Relaxed structures from a DFT study of a vacancy of Mo in free-standing monolayer 2H-MoS2

They can include metastable forms and reference structures, such as a clean host or a free molecule. Learned potentials proposed many of the starting structures, and made any amorphous part.

A slab (Mo35S72, charge -1, net moment 5 μB), relaxed in r2SCAN+rVV10:
107
Lattice="19.0338 0 0 -9.5169 16.4837 0 0 0 19" pbc="T T F"
S 3.153 1.821 7.949
S 6.34 1.828 7.944
S 9.517 1.83 7.945
S 12.693 1.828 7.948
S -1.582 4.596 7.937
S 1.579 4.596 7.935
S 4.753 4.577 7.943
S 7.929 4.577 7.944
S 11.104 4.577 7.946
S 14.279 4.576 7.947
S -3.172 7.33 7.944
S -0.001 7.337 7.942
S 3.17 7.331 7.941
S 6.343 7.326 7.943
S 9.517 7.327 7.945
S 12.689 7.326 7.945
S -4.755 10.071 7.943
S -1.585 10.074 7.942
S 1.583 10.074 7.942
S 4.753 10.072 7.943
S 7.929 10.078 7.945
S 11.103 10.078 7.945
S -6.327 12.816 7.935
S -3.163 12.814 7.942
S 0 12.818 7.943
S 3.162 12.815 7.944
S 6.326 12.817 7.938
S -4.746 15.553 7.934
S -1.582 15.564 7.943
S 1.583 15.564 7.945
S 4.745 15.554 7.939
S -0.001 1.798 8.011
S 15.878 1.82 7.954
S 9.515 12.842 7.951
S -7.959 15.582 8.006
S 7.959 15.585 8.013
Mo 4.752 2.743 9.497
Mo 7.928 2.745 9.498
Mo 11.104 2.745 9.501
Mo 14.28 2.744 9.502
Mo -1.585 2.781 9.501
Mo 1.584 2.782 9.498
Mo -3.171 5.503 9.5
Mo -0.001 5.51 9.499
Mo 3.169 5.503 9.497
Mo 6.341 5.493 9.497
Mo 9.516 5.494 9.499
Mo 12.691 5.494 9.501
Mo -4.757 8.243 9.5
Mo -1.587 8.247 9.5
Mo 1.585 8.247 9.499
Mo 4.755 8.243 9.498
Mo 7.929 8.244 9.498
Mo 11.103 8.244 9.499
Mo -6.337 10.987 9.499
Mo -3.168 10.986 9.499
Mo -0.001 10.988 9.5
Mo 3.166 10.986 9.5
Mo 6.335 10.986 9.5
Mo 9.516 10.996 9.499
Mo -7.9 13.721 9.498
Mo -4.745 13.728 9.498
Mo -1.582 13.732 9.499
Mo 1.581 13.732 9.501
Mo 4.744 13.728 9.502
Mo 7.9 13.721 9.501
Mo -6.317 16.464 9.496
Mo -3.167 16.477 9.498
Mo -0.001 16.48 9.5
Mo 3.165 16.477 9.502
Mo 6.315 16.464 9.503
S 0.001 1.799 10.989
S 3.154 1.821 11.045
S 9.517 12.841 11.048
S -7.961 15.586 10.984
S 7.959 15.584 10.993
S 6.339 1.828 11.051
S 9.515 1.83 11.054
S 12.691 1.828 11.056
S 15.879 1.821 11.051
S -1.581 4.597 11.064
S 1.58 4.596 11.061
S 4.753 4.576 11.051
S 7.928 4.577 11.052
S 11.103 4.578 11.054
S 14.279 4.577 11.055
S -3.172 7.331 11.057
S 0 7.337 11.057
S 3.171 7.33 11.054
S 6.343 7.325 11.052
S 9.516 7.327 11.053
S 12.689 7.327 11.054
S -4.755 10.072 11.056
S -1.585 10.074 11.057
S 1.583 10.073 11.057
S 4.753 10.071 11.056
S 7.929 10.077 11.053
S 11.103 10.078 11.053
S -6.327 12.817 11.062
S -3.164 12.815 11.056
S -0.001 12.817 11.057
S 3.162 12.814 11.058
S 6.326 12.815 11.064
S -4.747 15.554 11.061
S -1.584 15.564 11.056
S 1.581 15.564 11.058
S 4.745 15.553 11.066

A slab (Mo35S72, charge -1, net moment 1 μB), relaxed in HSE06:
107
Lattice="18.902 0 0 -9.451 16.3696 0 0 0 19" pbc="T T F"
S 3.155 1.854 7.949
S 11.044 4.537 7.95
S 1.598 4.623 7.946
S 4.74 4.562 7.95
S -3.148 7.286 7.947
S -0.002 7.308 7.943
S 3.152 7.3 7.943
S -4.722 9.999 7.946
S -1.584 10.015 7.946
S 1.561 10.012 7.946
S 4.704 9.989 7.943
S 7.87 9.983 7.95
S -6.297 12.722 7.928
S -0.014 12.733 7.946
S 3.121 12.716 7.943
S 6.246 12.674 7.946
S 9.422 12.71 7.949
S -4.715 15.461 7.929
S -1.569 15.459 7.946
S 1.567 15.453 7.947
S 6.315 1.819 7.957
S 9.468 1.816 7.95
S 12.63 1.809 7.95
S 15.821 1.779 7.97
S 0.043 1.96 7.955
S 7.89 4.543 7.95
S 14.199 4.527 7.95
S -1.566 4.593 7.952
S 6.305 7.272 7.95
S 9.461 7.264 7.95
S 12.612 7.262 7.95
S 11.033 9.991 7.957
S -3.164 12.739 7.958
S 4.69 15.429 7.952
S 7.775 15.352 7.955
S -8.23 15.665 8.491
Mo 3.257 0.049 9.502
Mo 4.739 2.748 9.499
Mo 7.894 2.726 9.497
Mo 11.049 2.719 9.497
Mo 14.215 2.706 9.497
Mo -1.51 2.779 9.498
Mo 1.595 2.821 9.499
Mo 9.467 5.447 9.497
Mo 12.62 5.441 9.497
Mo -3.148 5.474 9.497
Mo 0.01 5.509 9.497
Mo 3.171 5.501 9.498
Mo 6.314 5.458 9.497
Mo -4.721 8.185 9.497
Mo -1.577 8.203 9.497
Mo 1.572 8.204 9.497
Mo 4.722 8.187 9.497
Mo 7.881 8.172 9.497
Mo 11.037 8.17 9.497
Mo -6.285 10.906 9.498
Mo -3.156 10.913 9.497
Mo -0.012 10.92 9.497
Mo 3.132 10.906 9.497
Mo 6.272 10.873 9.497
Mo 9.441 10.891 9.498
Mo 11.037 13.524 9.502
Mo -1.579 13.646 9.497
Mo 1.559 13.633 9.497
Mo 4.685 13.606 9.497
Mo 7.805 13.577 9.499
Mo -4.747 13.654 9.499
Mo 6.289 16.288 9.497
Mo -3.136 16.359 9.499
Mo 0.002 16.366 9.497
Mo 3.136 16.358 9.497
S -8.226 15.662 10.517
S 6.316 1.82 11.039
S 9.469 1.816 11.044
S 12.63 1.809 11.043
S 15.82 1.779 11.025
S 0.042 1.961 11.042
S 7.891 4.544 11.044
S 11.044 4.536 11.043
S 14.199 4.527 11.043
S -1.566 4.593 11.042
S 4.74 4.564 11.046
S -3.148 7.286 11.047
S 6.305 7.273 11.044
S 9.461 7.264 11.044
S 12.612 7.261 11.044
S -4.721 9.997 11.049
S -1.583 10.015 11.048
S 1.561 10.012 11.048
S 7.869 9.983 11.046
S 11.033 9.99 11.039
S -3.162 12.738 11.038
S -0.014 12.733 11.048
S 6.244 12.673 11.05
S 4.69 15.429 11.042
S 7.773 15.352 11.043
S -1.568 15.459 11.049
S 1.567 15.453 11.046
S 3.155 1.857 11.051
S 1.598 4.625 11.05
S -0.002 7.309 11.051
S 3.152 7.301 11.051
S 4.704 9.989 11.051
S -6.294 12.72 11.071
S 3.121 12.716 11.051
S 9.42 12.708 11.05
S -4.712 15.46 11.072

A slab (Mo35S72, charge -1, net moment 1 μB), relaxed in HSE06:
107
Lattice="18.902 0 0 -9.451 16.3696 0 0 0 19" pbc="T T F"
S 3.151 1.896 7.93
S -6.266 12.669 7.884
S 9.384 12.692 7.93
S -7.875 15.459 7.879
S -4.653 15.46 7.884
S 6.322 1.836 7.982
S 9.473 1.823 8.011
S 12.633 1.814 8.03
S 0.015 1.949 8.023
S 11.042 4.538 8.022
S 14.196 4.521 8.03
S -1.574 4.593 8.028
S 1.586 4.634 7.996
S 4.738 4.569 8.002
S 7.889 4.551 8.012
S -3.149 7.28 8.011
S -0.002 7.308 8.007
S 3.152 7.301 8.007
S 6.303 7.274 8.016
S 9.454 7.261 8.012
S 12.609 7.254 8.011
S -4.713 9.978 7.977
S -1.573 10.005 7.994
S 1.566 10.009 8.007
S 4.704 9.989 8.007
S 7.863 9.981 8.002
S 11.021 9.976 7.982
S -3.133 12.721 7.961
S 0 12.729 7.994
S 3.121 12.717 8.007
S 6.231 12.679 7.997
S 4.686 15.435 8.028
S 7.772 15.383 8.023
S -1.547 15.462 7.977
S 1.571 15.456 8.011
S 15.829 1.774 8.072
Mo 3.22 0.019 9.378
Mo 11.043 13.571 9.378
Mo 4.728 2.73 9.522
Mo 7.886 2.728 9.548
Mo 1.587 2.81 9.516
Mo 11.032 8.176 9.548
Mo -6.29 10.903 9.501
Mo -3.156 10.915 9.526
Mo 9.451 10.909 9.523
Mo -4.737 13.647 9.464
Mo -1.58 13.645 9.526
Mo 7.812 13.59 9.517
Mo -3.136 16.365 9.501
Mo 11.044 2.722 9.569
Mo 14.214 2.706 9.584
Mo -1.505 2.793 9.594
Mo 9.462 5.45 9.564
Mo 12.616 5.444 9.569
Mo -3.153 5.48 9.57
Mo 0.006 5.511 9.563
Mo 3.165 5.495 9.553
Mo 6.309 5.455 9.559
Mo -4.724 8.188 9.551
Mo -1.578 8.204 9.557
Mo 1.572 8.203 9.561
Mo 4.722 8.187 9.563
Mo 7.881 8.177 9.559
Mo -0.012 10.92 9.55
Mo 3.133 10.906 9.561
Mo 6.275 10.881 9.554
Mo 1.557 13.634 9.557
Mo 4.682 13.609 9.563
Mo 6.28 16.275 9.594
Mo -0.003 16.367 9.551
Mo 3.129 16.36 9.57
S -8.54 15.844 9.747
S 3.115 1.771 11.026
S -6.332 12.773 11.003
S -3.187 12.753 11.048
S 9.474 12.785 11.027
S -4.777 15.465 11.003
S 6.293 1.801 11.068
S 9.452 1.813 11.103
S 12.62 1.809 11.121
S 15.822 1.778 11.114
S 0.032 1.974 11.12
S 4.727 4.533 11.092
S 7.881 4.538 11.106
S 11.037 4.541 11.115
S 14.194 4.536 11.121
S -1.568 4.617 11.121
S 1.597 4.595 11.096
S -3.155 7.301 11.11
S -0.002 7.312 11.115
S 3.15 7.293 11.113
S 6.305 7.272 11.108
S 9.461 7.275 11.106
S 12.606 7.277 11.103
S -4.734 10.023 11.079
S -1.594 10.026 11.096
S 1.557 10.014 11.109
S 4.711 9.995 11.113
S 7.889 10.009 11.092
S 11.038 10.018 11.068
S -0.029 12.737 11.096
S 3.117 12.715 11.115
S 6.27 12.689 11.096
S 4.669 15.419 11.121
S 7.759 15.355 11.12
S -1.597 15.457 11.079
S 1.55 15.451 11.11

A slab (Mo35S72, charge -1, net moment 3 μB), relaxed in HSE06:
107
Lattice="18.902 0 0 -9.451 16.3696 0 0 0 19" pbc="T T F"
S 1.592 4.603 7.948
S 0 7.304 7.947
S 3.153 7.293 7.948
S 1.563 10.01 7.95
S 4.711 9.992 7.948
S -6.303 12.738 7.947
S 3.124 12.717 7.947
S 6.258 12.688 7.948
S -4.731 15.458 7.946
S 3.143 1.828 7.958
S 6.308 1.819 7.954
S 9.467 1.816 7.954
S 12.636 1.807 7.956
S 15.838 1.768 7.98
S 0.036 1.913 7.961
S 7.889 4.542 7.953
S 11.046 4.536 7.954
S 14.203 4.522 7.956
S -1.56 4.588 7.956
S 4.735 4.553 7.952
S -3.149 7.285 7.953
S 6.307 7.272 7.953
S 9.462 7.266 7.953
S 12.612 7.263 7.954
S -4.729 10.006 7.952
S -1.583 10.013 7.951
S 7.875 9.993 7.952
S 11.029 9.998 7.954
S -3.158 12.736 7.953
S -0.013 12.733 7.951
S 9.44 12.734 7.957
S 4.695 15.426 7.956
S 7.804 15.378 7.953
S -1.579 15.461 7.952
S 1.567 15.453 7.953
S -7.961 15.51 8.053
Mo 3.167 0.006 9.499
Mo 6.3 -0.001 9.499
Mo 4.733 2.734 9.499
Mo 7.889 2.725 9.5
Mo 11.05 2.718 9.501
Mo 14.224 2.7 9.502
Mo -1.483 2.771 9.502
Mo 1.591 2.796 9.502
Mo 9.466 5.448 9.5
Mo 12.622 5.44 9.501
Mo -3.144 5.469 9.502
Mo 0.011 5.502 9.501
Mo 3.167 5.488 9.5
Mo 6.312 5.454 9.499
Mo -4.724 8.188 9.501
Mo -1.576 8.201 9.501
Mo 1.573 8.2 9.5
Mo 4.724 8.185 9.499
Mo 7.883 8.176 9.499
Mo 11.036 8.175 9.5
Mo -6.301 10.914 9.5
Mo -3.157 10.918 9.5
Mo -0.011 10.918 9.5
Mo 3.135 10.906 9.5
Mo 6.281 10.882 9.5
Mo 9.449 10.905 9.499
Mo -4.732 13.645 9.5
Mo -1.582 13.644 9.5
Mo 1.56 13.633 9.501
Mo 4.691 13.609 9.501
Mo 7.824 13.594 9.5
Mo 11.028 13.625 9.499
Mo 6.307 16.267 9.501
Mo -0.002 16.366 9.5
Mo 3.14 16.357 9.502
S -7.961 15.511 10.946
S 3.145 1.827 11.042
S 6.307 1.82 11.045
S 9.466 1.816 11.046
S 12.635 1.808 11.047
S 15.839 1.768 11.024
S 0.038 1.917 11.047
S 7.889 4.543 11.046
S 11.045 4.536 11.046
S 14.203 4.523 11.047
S -1.56 4.589 11.047
S 4.735 4.553 11.046
S -3.149 7.286 11.049
S 6.307 7.272 11.045
S 9.461 7.266 11.046
S 12.611 7.263 11.046
S -4.729 10.007 11.049
S 7.876 9.993 11.046
S 11.028 9.998 11.045
S -3.158 12.736 11.048
S 9.44 12.734 11.042
S 4.695 15.425 11.048
S 7.811 15.38 11.042
S -1.58 15.461 11.048
S 1.565 15.453 11.049
S 1.593 4.605 11.053
S 0 7.305 11.054
S 3.153 7.293 11.051
S -1.583 10.014 11.05
S 1.564 10.01 11.051
S 4.711 9.992 11.051
S -6.303 12.738 11.053
S -0.013 12.733 11.05
S 3.124 12.716 11.054
S 6.26 12.687 11.052
S -4.731 15.459 11.053

A slab (Mo35S72, charge -1, net moment 5 μB), relaxed in HSE06:
107
Lattice="18.902 0 0 -9.451 16.3696 0 0 0 19" pbc="T T F"
S -1.569 4.565 7.945
S 1.569 4.565 7.945
S -6.283 12.728 7.944
S 6.282 12.728 7.944
S -4.713 15.446 7.944
S 4.713 15.446 7.944
S 0 1.784 8.02
S 3.134 1.809 7.961
S 6.298 1.816 7.954
S 9.451 1.818 7.953
S 12.604 1.816 7.954
S 15.768 1.81 7.96
S 4.721 4.546 7.954
S 7.875 4.546 7.954
S 11.028 4.546 7.954
S 14.18 4.546 7.955
S -3.15 7.28 7.952
S 0 7.286 7.951
S 3.149 7.28 7.952
S 6.3 7.276 7.953
S 9.451 7.277 7.954
S 12.602 7.276 7.954
S -4.722 10.002 7.951
S -1.573 10.005 7.951
S 1.573 10.004 7.951
S 4.721 10.002 7.951
S 7.874 10.008 7.954
S 11.027 10.008 7.954
S -3.142 12.727 7.951
S 0 12.729 7.95
S 3.141 12.726 7.951
S 9.451 12.751 7.96
S -7.905 15.477 8.019
S -1.572 15.457 7.951
S 1.572 15.457 7.951
S 7.906 15.478 8.018
Mo 4.721 2.726 9.5
Mo 7.875 2.727 9.5
Mo 11.027 2.727 9.5
Mo 14.181 2.726 9.5
Mo -1.575 2.762 9.5
Mo 1.575 2.762 9.501
Mo -3.148 5.465 9.5
Mo 0 5.472 9.501
Mo 3.148 5.465 9.5
Mo 6.298 5.456 9.5
Mo 9.451 5.457 9.5
Mo 12.603 5.457 9.5
Mo -4.724 8.186 9.5
Mo -1.575 8.19 9.5
Mo 1.575 8.19 9.5
Mo 4.723 8.186 9.5
Mo 7.875 8.187 9.499
Mo 11.027 8.187 9.5
Mo -6.293 10.911 9.5
Mo -3.146 10.91 9.499
Mo 0 10.913 9.5
Mo 3.145 10.91 9.5
Mo 6.292 10.911 9.499
Mo 9.45 10.919 9.499
Mo -7.847 13.624 9.5
Mo -4.712 13.634 9.499
Mo -1.57 13.638 9.499
Mo 1.57 13.638 9.5
Mo 4.712 13.634 9.499
Mo 7.846 13.625 9.5
Mo -6.271 16.353 9.5
Mo -3.144 16.363 9.5
Mo 0 16.367 9.5
Mo 3.144 16.363 9.5
Mo 6.271 16.352 9.499
S 0 1.785 10.982
S 3.134 1.809 11.04
S 6.298 1.816 11.045
S 9.451 1.818 11.046
S 12.604 1.816 11.045
S 15.768 1.809 11.04
S 4.722 4.546 11.046
S 7.875 4.546 11.046
S 11.027 4.546 11.046
S 14.18 4.546 11.046
S -3.15 7.28 11.048
S 0 7.286 11.049
S 3.149 7.28 11.048
S 6.3 7.276 11.046
S 9.451 7.277 11.046
S 12.602 7.276 11.046
S -4.721 10.003 11.048
S -1.574 10.005 11.049
S 1.573 10.005 11.049
S 4.721 10.002 11.048
S 7.874 10.008 11.045
S 11.027 10.008 11.045
S -3.142 12.727 11.048
S 0 12.729 11.049
S 3.141 12.726 11.049
S 9.45 12.751 11.039
S -7.906 15.478 10.98
S -1.571 15.457 11.048
S 1.572 15.457 11.048
S 7.906 15.478 10.981
S -1.57 4.565 11.056
S 1.569 4.565 11.056
S -6.283 12.729 11.055
S 6.282 12.728 11.054
S -4.713 15.446 11.055
S 4.714 15.446 11.055

A slab (Mo35S72, charge -2), relaxed in r2SCAN+rVV10:
107
Lattice="19.0338 0 0 -9.5169 16.4837 0 0 0 19" pbc="T T F"
S 9.539 1.826 7.946
S 12.733 1.816 7.947
S 3.192 1.884 7.926
S 14.311 4.549 7.947
S -1.568 4.637 7.943
S 4.775 4.6 7.946
S 7.949 4.574 7.946
S 11.13 4.564 7.947
S 1.613 4.652 7.941
S -3.17 7.343 7.943
S 6.348 7.324 7.946
S 9.53 7.313 7.945
S 12.705 7.31 7.946
S -0.002 7.366 7.938
S 3.171 7.356 7.937
S 7.921 10.048 7.945
S -4.762 10.079 7.94
S -1.602 10.092 7.941
S 1.565 10.086 7.941
S 4.732 10.06 7.937
S -6.371 12.831 7.931
S -0.024 12.825 7.941
S 3.137 12.803 7.938
S 6.295 12.761 7.941
S 9.481 12.777 7.926
S 4.718 15.524 7.943
S -4.78 15.586 7.931
S -1.593 15.569 7.94
S 1.573 15.558 7.943
S 6.362 1.832 7.951
S 15.967 1.771 7.978
S 0.046 1.972 7.953
S 11.111 10.058 7.951
S -3.202 12.838 7.953
S 7.832 15.458 7.953
S -8.313 15.789 8.481
Mo 3.24 0.097 9.5
Mo 7.953 2.744 9.5
Mo 11.136 2.732 9.5
Mo 14.333 2.714 9.5
Mo -1.477 2.816 9.5
Mo 1.654 2.834 9.5
Mo 4.778 2.77 9.5
Mo -3.163 5.516 9.5
Mo 3.191 5.547 9.5
Mo 6.361 5.498 9.5
Mo 9.538 5.482 9.5
Mo 12.719 5.474 9.5
Mo 0.014 5.554 9.5
Mo -4.755 8.249 9.5
Mo 4.751 8.246 9.5
Mo 7.937 8.226 9.5
Mo 11.117 8.224 9.5
Mo -1.589 8.268 9.5
Mo 1.581 8.267 9.5
Mo 6.309 10.947 9.5
Mo -6.336 10.993 9.5
Mo -3.187 10.999 9.5
Mo -0.02 11.001 9.5
Mo 3.149 10.982 9.5
Mo 9.507 10.961 9.5
Mo 7.89 13.634 9.5
Mo 11.053 13.63 9.5
Mo -1.602 13.745 9.5
Mo 1.562 13.727 9.5
Mo 4.714 13.695 9.499
Mo -4.799 13.76 9.5
Mo 6.34 16.355 9.5
Mo -3.171 16.475 9.5
Mo -0.004 16.477 9.5
Mo 3.158 16.465 9.5
S -8.313 15.789 10.519
S 6.363 1.832 11.049
S 15.967 1.771 11.021
S 0.046 1.972 11.047
S 11.111 10.058 11.049
S -3.202 12.838 11.047
S 7.832 15.458 11.047
S 9.539 1.826 11.053
S 12.733 1.816 11.052
S 3.192 1.884 11.074
S 14.311 4.549 11.052
S -1.569 4.636 11.057
S 4.775 4.601 11.055
S 7.95 4.574 11.054
S 11.13 4.563 11.052
S 1.613 4.652 11.059
S -3.17 7.343 11.056
S 6.348 7.324 11.054
S 9.53 7.313 11.054
S 12.705 7.31 11.054
S -0.002 7.366 11.062
S 3.171 7.356 11.063
S 7.92 10.048 11.054
S -4.762 10.079 11.059
S -1.602 10.092 11.059
S 1.565 10.086 11.059
S 4.732 10.06 11.063
S -6.371 12.831 11.069
S -0.024 12.825 11.058
S 3.137 12.803 11.062
S 6.294 12.761 11.059
S 9.482 12.777 11.074
S 4.718 15.524 11.057
S -4.78 15.586 11.069
S -1.592 15.569 11.059
S 1.573 15.558 11.056

A slab (Mo35S72, charge -2, net moment 2 μB), relaxed in r2SCAN+rVV10:
107
Lattice="19.0338 0 0 -9.5169 16.4837 0 0 0 19" pbc="T T F"
S 9.528 1.827 7.946
S 12.709 1.822 7.946
S 3.162 1.851 7.95
S -1.578 4.609 7.948
S 1.598 4.639 7.942
S 4.764 4.588 7.945
S 7.939 4.574 7.947
S 11.116 4.571 7.946
S 14.293 4.566 7.947
S -3.167 7.334 7.942
S 3.171 7.346 7.94
S 6.346 7.324 7.946
S 9.525 7.321 7.946
S 12.698 7.318 7.946
S -0.002 7.352 7.939
S -4.749 10.067 7.941
S -1.589 10.08 7.941
S 1.575 10.079 7.94
S 4.739 10.063 7.939
S 7.926 10.063 7.943
S -6.322 12.81 7.91
S -0.008 12.818 7.94
S 3.147 12.808 7.937
S 6.296 12.778 7.939
S 9.496 12.821 7.948
S 4.735 15.546 7.945
S 7.86 15.489 7.95
S -4.739 15.555 7.911
S -1.577 15.563 7.94
S 1.58 15.559 7.941
S 6.349 1.826 7.953
S 15.909 1.805 7.956
S 0.034 1.928 7.955
S 11.11 10.072 7.952
S -3.173 12.821 7.95
S -8.268 15.762 8.482
Mo 3.3 0.023 9.501
Mo 7.941 2.742 9.5
Mo 11.118 2.739 9.5
Mo 14.302 2.732 9.499
Mo -1.553 2.778 9.501
Mo 1.582 2.825 9.502
Mo 4.761 2.76 9.501
Mo -3.167 5.513 9.5
Mo 0.008 5.538 9.501
Mo 3.184 5.532 9.501
Mo 6.351 5.495 9.5
Mo 9.527 5.488 9.5
Mo 12.704 5.485 9.5
Mo -4.751 8.242 9.5
Mo 4.753 8.244 9.5
Mo 7.934 8.236 9.499
Mo 11.113 8.236 9.5
Mo -1.586 8.257 9.5
Mo 1.583 8.258 9.5
Mo -6.32 10.987 9.5
Mo -3.171 10.986 9.5
Mo -0.008 10.993 9.5
Mo 3.156 10.983 9.499
Mo 6.317 10.959 9.499
Mo 9.507 10.981 9.499
Mo 11.15 13.614 9.5
Mo -4.765 13.74 9.5
Mo -1.583 13.736 9.5
Mo 1.573 13.728 9.499
Mo 4.724 13.707 9.498
Mo 7.857 13.702 9.498
Mo 6.332 16.44 9.498
Mo -3.159 16.463 9.5
Mo 0.003 16.477 9.499
Mo 3.158 16.47 9.499
S -8.267 15.762 10.52
S 6.35 1.826 11.048
S 15.908 1.803 11.042
S 0.033 1.929 11.049
S 11.109 10.072 11.047
S -3.173 12.821 11.05
S 9.494 12.821 11.049
S 7.861 15.489 11.045
S 9.528 1.827 11.054
S 12.709 1.822 11.052
S 3.163 1.85 11.053
S -1.579 4.609 11.053
S 1.598 4.64 11.061
S 4.765 4.588 11.056
S 7.939 4.574 11.054
S 11.116 4.571 11.053
S 14.293 4.566 11.053
S -3.167 7.334 11.059
S 3.172 7.347 11.061
S 6.347 7.325 11.054
S 9.525 7.321 11.053
S 12.698 7.318 11.054
S -0.002 7.353 11.062
S -4.75 10.067 11.059
S -1.589 10.081 11.059
S 1.575 10.08 11.059
S 4.74 10.064 11.06
S 7.925 10.064 11.054
S -6.322 12.81 11.09
S -0.007 12.819 11.059
S 3.148 12.808 11.06
S 6.296 12.779 11.057
S 4.735 15.546 11.051
S -4.739 15.555 11.09
S -1.576 15.563 11.059
S 1.581 15.559 11.057

A slab (Mo35S72, charge -2), relaxed in r2SCAN+rVV10:
107
Lattice="19.0338 0 0 -9.5169 16.4837 0 0 0 19" pbc="T T F"
S 6.343 1.827 7.948
S 9.524 1.829 7.95
S 12.717 1.823 7.949
S -0.012 1.955 7.937
S -1.582 4.65 7.939
S 7.936 4.575 7.949
S 11.115 4.572 7.949
S 14.296 4.558 7.949
S -3.173 7.347 7.945
S 3.174 7.337 7.943
S 6.349 7.324 7.95
S 9.523 7.323 7.949
S 12.695 7.321 7.95
S 0.003 7.358 7.94
S -4.755 10.077 7.945
S -1.589 10.083 7.943
S 1.579 10.077 7.944
S 4.75 10.066 7.943
S 11.106 10.077 7.948
S -3.17 12.819 7.944
S -0.01 12.817 7.943
S 3.145 12.801 7.939
S 4.699 15.529 7.939
S 7.816 15.515 7.934
S -1.588 15.563 7.945
S 1.568 15.558 7.945
S 3.146 1.823 7.954
S 15.952 1.78 7.983
S 1.595 4.612 7.956
S 4.759 4.571 7.951
S 7.937 10.077 7.95
S -6.334 12.814 7.952
S 6.319 12.796 7.956
S 9.511 12.849 7.953
S -7.929 15.566 7.984
S -4.748 15.562 7.952
Mo 4.754 2.734 9.504
Mo 7.934 2.744 9.503
Mo 11.12 2.739 9.502
Mo 14.316 2.723 9.5
Mo -1.487 2.832 9.5
Mo 1.593 2.773 9.503
Mo -3.174 5.523 9.501
Mo 0 5.546 9.502
Mo 3.182 5.517 9.503
Mo 6.348 5.491 9.503
Mo 9.525 5.49 9.503
Mo 12.704 5.484 9.502
Mo 4.757 8.243 9.503
Mo 7.936 8.241 9.503
Mo 11.107 8.241 9.503
Mo -4.756 8.25 9.502
Mo -1.585 8.261 9.502
Mo 1.586 8.256 9.502
Mo -6.335 10.98 9.504
Mo -3.17 10.993 9.503
Mo -0.005 10.992 9.502
Mo 3.16 10.981 9.502
Mo 6.329 10.969 9.503
Mo 9.525 11 9.503
Mo -4.744 13.728 9.505
Mo -1.588 13.732 9.503
Mo 1.57 13.725 9.502
Mo 4.713 13.709 9.501
Mo 7.912 13.718 9.502
Mo -7.91 13.769 9.506
Mo 6.321 16.356 9.5
Mo -6.363 16.45 9.507
Mo -3.16 16.48 9.504
Mo -0.006 16.477 9.502
Mo 3.147 16.471 9.501
S 15.952 1.779 11.017
S 1.594 4.613 11.049
S 6.319 12.797 11.048
S -7.921 15.562 11.037
S 3.145 1.825 11.055
S 6.344 1.828 11.059
S 9.526 1.829 11.055
S 12.718 1.823 11.053
S -0.012 1.954 11.066
S -1.583 4.648 11.063
S 4.759 4.572 11.056
S 7.937 4.575 11.057
S 11.116 4.571 11.055
S 14.297 4.557 11.053
S -3.173 7.346 11.059
S 3.174 7.337 11.062
S 6.348 7.324 11.056
S 9.523 7.323 11.057
S 12.696 7.32 11.055
S 0.003 7.358 11.064
S -4.754 10.076 11.062
S -1.588 10.083 11.062
S 1.579 10.077 11.061
S 4.749 10.067 11.062
S 7.937 10.077 11.055
S 11.106 10.076 11.059
S -6.333 12.812 11.058
S -3.169 12.818 11.063
S -0.009 12.817 11.062
S 3.146 12.802 11.064
S 9.509 12.848 11.054
S 4.7 15.529 11.062
S 7.818 15.517 11.064
S -4.746 15.562 11.058
S -1.586 15.563 11.062
S 1.569 15.558 11.059
